Relaxed crystal structures

BaSrBeO3 (P21/c), relaxed in r2SCAN:
{"group": "P2_1/c", "cell": {"a": 5.796, "b": 9.935, "c": 6.566, "beta": 99.93}, "sites": [["Sr", "4e", 0.2558, 0.2636, 0.0418], ["Ba", "4e", 0.249, 0.5828, 0.707], ["Be", "4e", 0.2492, 0.5824, 0.2382], ["O", "4e", 0.269, 0.4365, 0.3238], ["O", "4e", 0.4494, 0.649, 0.1468], ["O", "4e", 0.027, 0.6611, 0.2679]]}

Sr3O2F2 (R-3m), relaxed in r2SCAN:
{"group": "R-3m", "cell": {"a": 3.8, "c": 28.117}, "sites": [["Sr", "3a", 0, 0, 0], ["Sr", "6c", 0, 0, 0.2305], ["O", "6c", 0, 0, 0.3847], ["F", "6c", 0, 0, 0.1377]]}

Sr4O3F2 (R-3m), relaxed in r2SCAN:
{"group": "R-3m", "cell": {"a": 3.763, "c": 37.126}, "sites": [["Sr", "6c", 0, 0, 0.2941], ["Sr", "6c", 0, 0, 0.1178], ["O", "3a", 0, 0, 0], ["O", "6c", 0, 0, 0.4118], ["F", "6c", 0, 0, 0.1886]]}

NaSr4O4F (I4/m), relaxed in r2SCAN:
{"group": "I4/m", "cell": {"a": 8.089, "c": 5.105}, "sites": [["Na", "2a", 0, 0, 0], ["F", "2b", 0, 0, 0.5], ["Sr", "8h", 0.1926, 0.3904, 0], ["O", "8h", 0.3056, 0.1026, 0]]}

NaSr4O4F (I4/m), relaxed in PBEsol:
{"group": "I4/m", "cell": {"a": 8.043, "c": 5.074}, "sites": [["Na", "2a", 0, 0, 0], ["F", "2b", 0, 0, 0.5], ["Sr", "8h", 0.1921, 0.3902, 0], ["O", "8h", 0.3069, 0.1031, 0]]}

NaSr3O3F (I-43m), relaxed in PBEsol:
{"group": "I-43m", "cell": {"a": 10.131}, "sites": [["Na", "8c", 0.1332, 0.1332, 0.1332], ["F", "8c", 0.8766, 0.8766, 0.8766], ["O", "24g", 0.1255, 0.1255, 0.3796], ["Sr", "24g", 0.8754, 0.8754, 0.6233]]}

NaSr6O6F (R-3), relaxed in PBEsol:
{"group": "R-3", "cell": {"a": 9.524, "c": 8.882}, "sites": [["Na", "3a", 0, 0, 0], ["F", "3b", 0, 0, 0.5], ["Sr", "18f", 0.4209, 0.1368, 0.0107], ["O", "18f", 0.4187, 0.1364, 0.5061]]}

NaSr7O7F (P213), relaxed in PBEsol:
{"group": "P2_13", "cell": {"a": 10.216}, "sites": [["Na", "4a", 0.6224, 0.6224, 0.6224], ["F", "4a", 0.3756, 0.3756, 0.3756], ["Sr", "4a", 0.1265, 0.1265, 0.1265], ["Sr", "12b", 0.6357, 0.3763, 0.3774], ["Sr", "12b", 0.1119, 0.3728, 0.3718], ["O", "4a", 0.8746, 0.8746, 0.8746], ["O", "12b", 0.3677, 0.6245, 0.6238], ["O", "12b", 0.8848, 0.6265, 0.6269]]}

NaSr6O6F (P1), relaxed in PBEsol:
{"group": "P1", "cell": {"a": 6.244, "b": 6.238, "c": 6.258, "alpha": 99.54, "beta": 99.57, "gamma": 99.69}, "sites": [["Na", "1a", 0, 0, 0], ["F", "1a", 0.9259, 0.2265, 0.3917], ["O", "1a", 0.0729, 0.7858, 0.6549], ["O", "1a", 0.369, 0.935, 0.2484], ["O", "1a", 0.635, 0.0836, 0.8045], ["O", "1a", 0.2167, 0.3714, 0.9503], ["O", "1a", 0.7806, 0.6387, 0.1024], ["O", "1a", 0.5005, 0.5049, 0.523], ["Sr", "1a", 0.8592, 0.4444, 0.7603], ["Sr", "1a", 0.2913, 0.1479, 0.6001], ["Sr", "1a", 0.5523, 0.2871, 0.16], ["Sr", "1a", 0.146, 0.5922, 0.3041], ["Sr", "1a", 0.7156, 0.8537, 0.4584], ["Sr", "1a", 0.4314, 0.7289, 0.8852]]}

NaSr6O6F (R-3), relaxed in r2SCAN:
{"group": "R-3", "cell": {"a": 9.583, "c": 8.939}, "sites": [["Na", "3a", 0, 0, 0], ["F", "3b", 0, 0, 0.5], ["Sr", "18f", 0.4207, 0.137, 0.0107], ["O", "18f", 0.4195, 0.1373, 0.5058]]}
